Relaxed surfaces of LiLaBi2 (P4/nmm)

Miller indices refer to the conventional cell with roughly a = 4.5 Å, c = 11.2 Å. A slab's termination, or an adsorbate's site, needn't be the most stable one. Unless it was free, the lattice is the bulk crystal's, which may come from another functional.

A (102) slab (12 Bi, 6 La and 6 Li atoms), relaxed in r2SCAN:
24
Lattice="4.5091 0 0 0 14.4794 0 0 0 24.4593" pbc="T T F"
Bi 1.127 4.962 7.679
Li 1.127 12.234 7.755
La 1.127 1.619 8.249
Bi 1.127 9.577 8.538
Bi 3.382 13.823 8.753
Bi 3.382 3.962 9.499
La 3.382 7.353 9.528
Li 3.382 10.942 9.499
La 1.127 13.171 11.316
Li 1.127 9.555 11.354
Bi 1.127 2.345 11.49
Bi 1.127 6.726 11.989
Bi 3.382 10.999 12.471
Bi 3.382 0.901 12.97
La 3.382 4.555 13.144
Li 3.382 8.17 13.105
La 1.127 10.372 14.932
Li 1.127 6.783 14.96
Bi 1.127 13.764 14.96
Bi 1.127 3.902 15.706
Bi 3.382 8.149 15.921
La 3.382 1.627 16.211
Li 3.382 5.492 16.704
Bi 3.382 12.763 16.78

A (112) slab (16 Bi, 8 La and 8 Li atoms), relaxed in r2SCAN:
32
Lattice="6.3768 0 0 0 12.9996 0 0 0 24.9856" pbc="T T F"
Bi 0 12.296 7.818
Bi 1.636 3.336 8.322
Bi 4.741 3.336 8.322
Li 1.417 9.906 8.346
Li 4.96 9.906 8.346
La 3.188 0.214 8.459
La 3.188 6.37 8.603
Bi 0 7.424 8.656
Bi 3.188 10.595 10.497
Bi 1.572 1.899 11.045
Bi 4.805 1.899 11.045
Li 1.557 8.302 11.027
Li 4.82 8.302 11.027
La 0 4.961 11.074
La 0 11.719 11.117
Bi 3.188 5.991 11.724
Bi 0 9.06 13.262
Bi 1.617 0.152 13.94
Bi 4.76 0.152 13.94
La 3.188 3.332 13.869
La 3.188 10.09 13.911
Li 1.632 6.749 13.959
Li 4.745 6.749 13.959
Bi 0 4.456 14.489
Bi 3.188 7.627 16.33
La 0 8.681 16.383
La 0 1.837 16.527
Li 1.771 5.145 16.64
Li 4.606 5.145 16.64
Bi 1.553 11.715 16.663
Bi 4.824 11.715 16.663
Bi 3.188 2.755 17.167

A (103) slab (16 Bi, 8 La and 8 Li atoms), relaxed in r2SCAN:
32
Lattice="4.5091 0 0 0 17.644 0 0 0 25.7725" pbc="T T F"
Li 1.127 11.415 7.719
Bi 3.382 2.903 7.914
Bi 1.127 8.607 7.928
La 3.382 6.347 8.661
Bi 1.127 1.077 8.833
La 1.127 15.186 8.934
Bi 3.382 12.831 8.998
Li 3.382 9.824 9.154
Li 1.127 8.149 10.748
Bi 1.127 5.243 10.82
Bi 3.382 17.017 10.815
La 3.382 2.765 11.296
La 1.127 11.718 11.441
Bi 3.382 9.324 12.102
Li 3.382 6.426 12.196
Bi 1.127 15.353 12.182
Li 1.127 4.664 13.577
Bi 3.382 13.381 13.59
Bi 1.127 1.765 13.671
La 3.382 17.015 14.331
La 1.127 8.324 14.477
Li 3.382 2.94 15.025
Bi 3.382 5.846 14.953
Bi 1.127 11.716 14.957
Li 1.127 1.265 16.619
La 3.382 13.547 16.838
Bi 1.127 15.902 16.774
Bi 3.382 10.012 16.94
La 1.127 4.743 17.111
Bi 3.382 2.482 17.845
Bi 1.127 8.187 17.859
Li 3.382 17.318 18.053

A (111) slab (16 Bi, 8 La and 8 Li atoms), relaxed in r2SCAN:
32
Lattice="6.3768 0 0 3.1884 11.7683 0 0 0 27.9166" pbc="T T F"
Li 4.805 10.78 7.98
Bi 6.324 8.615 8.755
La 3.128 7.585 8.916
Bi 1.627 4.505 9.34
Bi 4.726 4.541 9.342
Bi 6.41 0.415 9.722
La 3.23 1.525 10.265
Li 7.934 10.053 10.821
Li 4.801 10.027 10.893
La 6.345 6.745 11.604
Bi 3.159 7.885 12.035
Bi 1.574 3.772 12.338
Bi 4.802 3.773 12.339
Bi 6.4 11.342 12.914
La 6.404 0.698 13.141
Li 4.817 9.176 13.953
Li 7.937 9.177 13.964
La 3.161 5.888 14.775
Bi 6.354 7.012 15.002
Bi 1.615 2.813 15.578
Bi 4.764 2.812 15.577
Bi 3.218 10.469 15.882
La 6.408 11.608 16.312
Li 7.952 8.327 17.023
Li 4.819 8.301 17.096
La 6.335 5.06 17.651
Bi 3.156 6.17 18.194
Bi 4.839 2.045 18.574
Bi 1.562 2.08 18.576
La 3.249 10.768 19
Bi 6.43 9.739 19.162
Li 7.948 7.573 19.936
